Relaxed structures: C2/c Bi2Ti4O11(20-1) on P-3m1 HfS2(0001)

1 cell of Bi2Ti4O11(20-1) on 5 of HfS2(0001), with [010] along [11-20]; the film is strained by −3.4% and −4.5% in the plane and +4.0% along its normal. The learned potential PET-MAD placed the film on the substrate, for up to three pairs of terminations. DFT then relaxed up to 6 Å on each side of the interface, with the rest of the substrate held and the rest of the film rigid, and the same atoms of each slab alone.

The interface (12 Bi, 20 Hf, 66 O, 40 S and 24 Ti atoms), relaxed in r2SCAN+rVV10:
162
Lattice="3.6298 0 0 -1.8149 15.7176 0 0 0 57.6" pbc="T T F"
S 1.813 1.04 6.757
S -0.002 4.183 6.757
S 1.813 7.327 6.757
S -0.002 10.47 6.757
S 1.813 13.614 6.757
Hf 1.81 3.13 8.192
Hf -0.005 6.273 8.192
Hf 1.81 9.417 8.192
Hf -0.005 12.56 8.192
Hf 1.81 15.704 8.192
S -0.003 2.088 9.627
S 1.812 5.232 9.627
S -0.003 8.375 9.627
S 1.812 11.519 9.627
S -0.003 14.662 9.627
S 1.815 1.048 12.638
S 0 4.191 12.638
S 1.815 7.335 12.638
S 0 10.478 12.638
S 1.815 13.622 12.638
Hf 0 0 14.074
Hf 1.815 3.144 14.074
Hf 0 6.287 14.074
Hf 1.815 9.431 14.074
Hf 0 12.574 14.074
S 0 2.096 15.51
S 1.815 5.239 15.51
S 0 8.383 15.51
S 1.815 11.526 15.51
S 0 14.67 15.51
S 1.815 1.048 18.523
S 0 4.191 18.523
S 1.815 7.335 18.523
S 0 10.478 18.523
S 1.815 13.622 18.523
Hf 0 0 19.959
Hf 1.815 3.144 19.959
Hf 0 6.287 19.959
Hf 1.815 9.431 19.959
Hf 0 12.574 19.959
S 0 2.096 21.395
S 1.815 5.239 21.395
S 0 8.383 21.395
S 1.815 11.526 21.395
S 0 14.67 21.395
S -0.017 4.166 24.33
S 1.797 7.343 24.344
S 1.798 0.998 24.399
S -0.018 10.469 24.397
S 1.798 13.618 24.408
Hf 1.798 3.118 25.758
Hf -0.018 6.282 25.756
Hf 1.797 9.417 25.836
Hf -0.018 12.567 25.833
Hf 1.797 15.696 25.88
S 1.797 5.221 27.179
S -0.018 2.118 27.255
S -0.018 8.335 27.254
S 1.797 11.5 27.255
S -0.017 14.652 27.302
O -0.024 12.088 29.698
Bi -0.036 4.368 30.105
O 1.794 6.001 30.16
Ti 1.791 12.43 30.19
O 1.79 14.157 30.534
O 1.789 3.11 30.695
O 1.79 0.308 31.437
Ti 1.791 7.178 31.522
O 1.792 9.056 31.557
Ti 1.79 15.614 31.735
O -0.024 7.145 31.937
O 1.79 11.79 31.892
O -0.026 4.354 32.226
Bi 1.787 3.023 32.841
Ti 1.792 10.216 32.901
O -0.026 1.519 32.982
O 1.79 6.028 33.124
O 1.79 14.703 33.35
O -0.023 10.229 33.456
Ti -0.025 6.005 33.634
Bi -0.011 13.063 33.565
O 1.798 11.976 34.418
Ti -0.029 0.602 34.738
O -0.022 7.398 34.726
O 1.789 9.299 34.807
O 1.786 0.288 34.995
O -0.021 4.783 35.013
Ti -0.029 9.172 35.259
O -0.033 2.201 35.589
O -0.011 13.43 35.717
Ti -0.034 3.753 36.516
O -0.035 10.716 36.504
Bi 1.835 12.294 36.512
O 1.785 15.16 36.519
O 1.782 3.818 37.021
Bi 1.727 6.681 37.029
O -0.025 8.262 37.038
Ti -0.03 15.223 37.025
O -0.051 5.545 37.824
O 1.786 0.991 38.007
Ti -0.029 9.845 38.263
O -0.03 2.89 38.447
O -0.058 14.122 38.511
O 1.786 9.635 38.571
Ti 1.785 2.68 38.757
O -0.027 11.535 39.012
O 1.76 6.979 39.199
O 1.788 4.263 39.982
Bi -0.088 5.843 39.991
O -0.032 8.71 39.999
Ti -0.03 13.019 39.995
Bi 0.022 0.229 40.506
O 1.779 1.809 40.516
Ti 1.783 8.772 40.505
O 1.785 13.085 40.501
O -0.011 14.813 41.302
O 1.781 10.258 41.486
Ti 1.781 3.392 41.741
O -0.033 12.158 41.927
O -0.034 3.184 42.05
O 1.813 7.671 41.99
Ti 1.781 11.946 42.237
O 1.78 5.083 42.489
O -0.011 0.527 42.674
O 1.785 2.257 43.477
Ti 1.781 6.567 43.473
O 1.78 13.53 43.462
Bi 0.02 15.108 43.469
Ti -0.03 2.32 43.983
O -0.034 6.632 43.979
Bi -0.088 9.496 43.987
O 1.79 11.076 43.995
O 1.764 8.36 44.782
O -0.031 3.873 44.888
Ti 1.783 12.621 45.236
O -0.043 1.293 45.484
O 1.781 5.766 45.472
Ti -0.033 5.467 45.742
O -0.034 12.489 45.669
O 1.779 14.388 45.794
O -0.048 9.823 46.085
Ti 3.594 0.076 46.862
Bi 1.761 8.74 46.937
O -0.04 7.096 47.104
O 1.777 11.598 47.053
O 1.779 0.06 47.369
O -0.034 4.557 47.486
Bi 1.784 3.068 47.632
Ti -0.038 11.601 47.612
O -0.035 1.735 48.259
O -0.034 10.055 48.644
O 1.777 14.7 48.587
Ti -0.044 6.195 48.726
O -0.038 12.788 48.934
O 1.78 5.776 49.019
Ti -0.039 14.651 48.992
O 1.781 2.998 49.776
O -0.034 7.639 49.91
Ti -0.035 9.352 50.334
O 1.775 0.105 50.364
Bi -0.018 1.735 50.37
O 1.779 9.645 50.88

The strained slab of C2/c Bi2Ti4O11(20-1) alone (12 Bi, 66 O and 24 Ti atoms), relaxed in r2SCAN+rVV10:
102
Lattice="3.6298 0 0 -1.8149 15.7176 0 0 0 34.56" pbc="T T F"
O -0.031 12.108 6.65
Bi -0.069 4.315 7.142
O 1.797 5.925 7.161
Ti 1.784 12.418 7.193
O 1.782 14.125 7.621
O 1.782 3.061 7.749
O 1.783 0.281 8.511
Ti 1.789 7.115 8.528
O 1.789 8.988 8.603
Ti 1.785 15.586 8.797
O -0.026 7.077 8.929
O 1.784 11.727 8.882
O -0.033 4.32 9.252
Bi 1.778 2.991 9.891
Ti 1.788 10.178 9.918
O -0.033 1.499 10.035
O 1.787 6 10.146
O 1.785 14.678 10.416
O -0.028 10.201 10.482
Bi -0.014 13.034 10.593
Ti -0.029 5.981 10.66
O 1.794 11.953 11.442
O -0.027 7.382 11.738
Ti -0.034 0.577 11.784
O 1.785 9.282 11.847
O 1.781 0.278 12.044
O -0.025 4.763 12.039
Ti -0.033 9.154 12.287
O -0.037 2.182 12.63
O -0.015 13.41 12.746
Ti -0.038 3.732 13.545
O -0.039 10.695 13.534
Bi 1.83 12.273 13.541
O 1.781 15.139 13.549
O 1.777 3.797 14.051
Bi 1.723 6.661 14.059
O -0.029 8.241 14.067
Ti -0.034 15.202 14.055
O -0.055 5.525 14.854
O 1.782 0.97 15.037
Ti -0.034 9.824 15.293
O -0.034 2.87 15.477
O -0.063 14.102 15.54
O 1.782 9.615 15.601
Ti 1.781 2.659 15.787
O -0.032 11.514 16.042
O 1.755 6.958 16.229
O 1.784 4.243 17.012
Bi -0.093 5.822 17.021
O -0.037 8.689 17.029
Ti -0.034 12.998 17.025
Bi 0.018 0.209 17.536
O 1.774 1.789 17.546
Ti 1.779 8.751 17.534
O 1.781 13.064 17.531
O -0.016 14.792 18.331
O 1.777 10.237 18.516
Ti 1.777 3.372 18.771
O 1.809 7.65 19.019
O -0.038 12.137 18.957
O -0.038 3.163 19.079
Ti 1.777 11.925 19.267
O 1.776 5.063 19.519
O -0.016 0.506 19.704
O 1.781 2.236 20.506
Ti 1.777 6.546 20.503
O 1.776 13.51 20.492
Bi 0.015 15.088 20.499
Ti -0.034 2.299 21.012
O -0.038 6.612 21.008
Bi -0.092 9.475 21.017
O 1.786 11.055 21.025
O 1.76 8.339 21.811
O -0.035 3.853 21.918
Ti 1.778 12.6 22.266
O -0.047 1.272 22.514
O 1.777 5.746 22.502
O -0.039 12.468 22.698
Ti -0.037 5.447 22.772
O 1.774 14.367 22.823
O -0.052 9.803 23.115
Ti 3.59 0.056 23.892
Bi 1.757 8.719 23.966
O -0.044 7.075 24.133
O 1.773 11.578 24.083
O 1.774 0.039 24.399
O -0.038 4.537 24.515
Ti -0.042 11.58 24.642
Bi 1.78 3.048 24.662
O -0.039 1.714 25.288
O 1.773 14.679 25.617
O -0.038 10.034 25.673
Ti -0.049 6.174 25.756
O 1.775 5.756 26.048
O -0.042 12.767 25.964
Ti -0.043 14.631 26.022
O 1.777 2.977 26.805
O -0.038 7.618 26.94
O 1.771 0.084 27.393
Bi -0.023 1.714 27.4
Ti -0.04 9.331 27.364
O 1.775 9.625 27.91
